Relaxed structures: Pm-3m YAg(111) on R-3m Ti5Al2C3(0001)

1 cell of YAg(111) on 3 of Ti5Al2C3(0001), with [1-10] along [10-10]; the film is strained by +3.9% and +3.9% in the plane and −2.6% along its normal. The learned potential PET-MAD placed the film on the substrate, for up to three pairs of terminations. DFT then relaxed up to 6 Å on each side of the interface, with the rest of the substrate held and the rest of the film rigid, and the same atoms of each slab alone.

The interface (6 Ag, 6 Al, 9 C, 15 Ti and 6 Y atoms), relaxed in r2SCAN+rVV10:
42
Lattice="0 5.3017 0 -4.5914 -2.6509 0 0 0 40.32" pbc="T T F"
Al -4.586 0.882 6.86
Al -1.525 0.882 6.86
Al -3.055 3.533 6.86
Ti -3.06 0 9.09
Ti -4.59 2.65 9.09
Ti -1.53 2.65 9.09
C -4.59 -0.885 10.251
C -3.06 1.766 10.251
C -1.53 4.417 10.251
Ti -4.591 0.883 11.394
Ti -1.53 0.883 11.394
Ti -3.06 3.534 11.394
Al -3.061 0 13.643
Al 0 0 13.643
Al -1.53 2.651 13.643
Ti -3.061 -1.767 15.926
Ti -1.53 0.884 15.926
Ti 0 3.534 15.926
C -1.533 -0.88 17.001
C -3.066 1.769 17.003
C -0.003 1.768 17.001
Ti -3.062 0.001 18.289
Ti -0.003 0.001 18.277
Ti -1.532 2.651 18.29
C -3.058 -1.764 19.589
C -1.535 0.885 19.592
C -0.001 3.53 19.589
Ti -3.067 1.785 20.653
Ti -0.015 1.758 20.652
Ti -1.519 4.412 20.656
Ag -3.069 0.01 22.817
Ag -1.539 2.655 23.166
Y -0.009 0.005 23.559
Y -3.068 0.004 25.64
Ag -0.005 0.011 26.633
Y -1.535 2.657 27.551
Ag -3.065 0.006 28.566
Y -0.011 0.005 29.607
Ag -1.544 2.655 30.6
Y -3.068 0.008 31.608
Ag -0.012 0.008 32.6
Y -1.541 2.664 33.483

The strained slab of Pm-3m YAg(111) alone (6 Ag and 6 Y atoms), relaxed in r2SCAN+rVV10:
12
Lattice="0 5.3017 0 -4.5914 -2.6509 0 0 0 24" pbc="T T F"
Ag -3.062 -0.005 6.685
Y -0.005 5.289 7.364
Ag -1.537 2.639 8.295
Y -3.064 -0.009 9.461
Ag -0.004 5.294 10.371
Y -1.53 2.647 11.409
Ag -3.061 -0.003 12.424
Y -0.007 -0.004 13.465
Ag -1.54 2.646 14.458
Y -3.063 -0.002 15.466
Ag -0.008 -0.002 16.458
Y -1.537 2.655 17.341

The interface (6 Ag, 6 Al, 9 C, 15 Ti and 6 Y atoms), relaxed in r2SCAN+rVV10:
42
Lattice="0 5.3017 0 -4.5914 -2.6509 0 0 0 40.32" pbc="T T F"
Ti -1.532 -0.883 7.218
Ti -3.062 1.768 7.218
Ti -0.001 1.768 7.218
C -3.061 0 8.263
C 0 0 8.263
C -1.531 2.651 8.263
Ti -3.063 -1.766 9.582
Ti -1.532 0.885 9.582
Ti -0.002 3.536 9.582
C -4.59 -0.883 10.861
C -1.53 -0.883 10.861
C -3.06 1.767 10.861
Ti -3.061 0 11.936
Ti 0 0 11.936
Ti -1.53 2.651 11.936
Al -3.061 -1.767 14.22
Al -1.53 0.884 14.22
Al 0 3.534 14.22
Ti -3.049 0.005 16.481
Ti -0.011 0.005 16.482
Ti -1.532 2.635 16.481
C -1.531 -0.87 17.626
C -3.047 1.757 17.628
C -0.014 1.757 17.627
Ti -3.061 3.533 18.71
Ti -0.001 3.532 18.705
Ti -1.531 0.88 18.897
Al -3.817 -0.417 21.023
Al -3.857 2.21 21.023
Al -1.519 3.514 21.023
Y -1.533 0.887 22.605
Ag -3.064 -1.764 23.243
Y -0.006 3.535 24.172
Ag -1.539 0.886 25.51
Y -3.074 3.524 26.313
Ag -0.02 3.511 27.366
Y -1.55 0.86 28.38
Ag -3.084 3.514 29.438
Y -0.022 3.512 30.333
Ag -1.547 0.867 31.471
Y -3.079 3.516 32.4
Ag -0.018 3.517 33.139

The strained slab of Pm-3m YAg(111) alone (6 Ag and 6 Y atoms), relaxed in r2SCAN+rVV10:
12
Lattice="0 5.3017 0 -4.5914 -2.6509 0 0 0 24" pbc="T T F"
Y -1.563 0.869 6.632
Ag -3.093 -1.777 7.52
Y -0.034 3.516 8.543
Ag -1.559 0.874 9.538
Y -3.087 -1.776 10.534
Ag -0.02 3.534 11.568
Y -1.551 0.883 12.583
Ag -3.085 -1.765 13.64
Y -0.022 3.535 14.535
Ag -1.547 0.89 15.674
Y -3.08 -1.763 16.602
Ag -0.018 3.539 17.341

The interface (6 Ag, 6 Al, 9 C, 15 Ti and 6 Y atoms), relaxed in r2SCAN+rVV10:
42
Lattice="0 5.3017 0 -4.5914 -2.6509 0 0 0 40.32" pbc="T T F"
Ti -3.063 -0.004 7.2
Ti -1.532 2.647 7.2
Ti -0.002 5.298 7.2
C -3.062 1.765 8.349
C -0.001 1.765 8.349
C -1.532 4.416 8.349
Ti -1.531 0.882 9.493
Ti -3.061 3.533 9.493
Ti -0.001 3.533 9.493
Al -3.061 0 11.752
Al 0 0 11.752
Al -1.53 2.651 11.752
Ti -3.061 -1.767 14.035
Ti -1.53 0.884 14.035
Ti 0 3.534 14.035
C -1.53 -0.884 15.114
C -3.061 1.767 15.114
C 0 1.767 15.114
Ti -3.051 -0.005 16.401
Ti -1.531 2.66 16.401
Ti -0.009 5.296 16.401
C -1.53 0.859 17.694
C -3.039 3.545 17.692
C -0.019 3.545 17.694
Ti -3.061 1.769 18.711
Ti -0.001 1.766 18.706
Ti -1.53 4.415 18.889
Al -3.872 -2.202 21.038
Al -3.82 0.426 21.038
Al -1.527 1.812 21.039
Y -1.544 -0.868 22.622
Ag -3.073 1.782 23.265
Y -0.013 1.781 24.19
Ag -1.54 -0.861 25.528
Y -3.08 1.773 26.335
Ag -0.025 1.759 27.385
Y -1.556 -0.892 28.4
Ag -3.09 1.762 29.458
Y -0.027 1.76 30.352
Ag -1.552 -0.885 31.491
Y -3.085 1.764 32.419
Ag -0.023 1.764 33.158
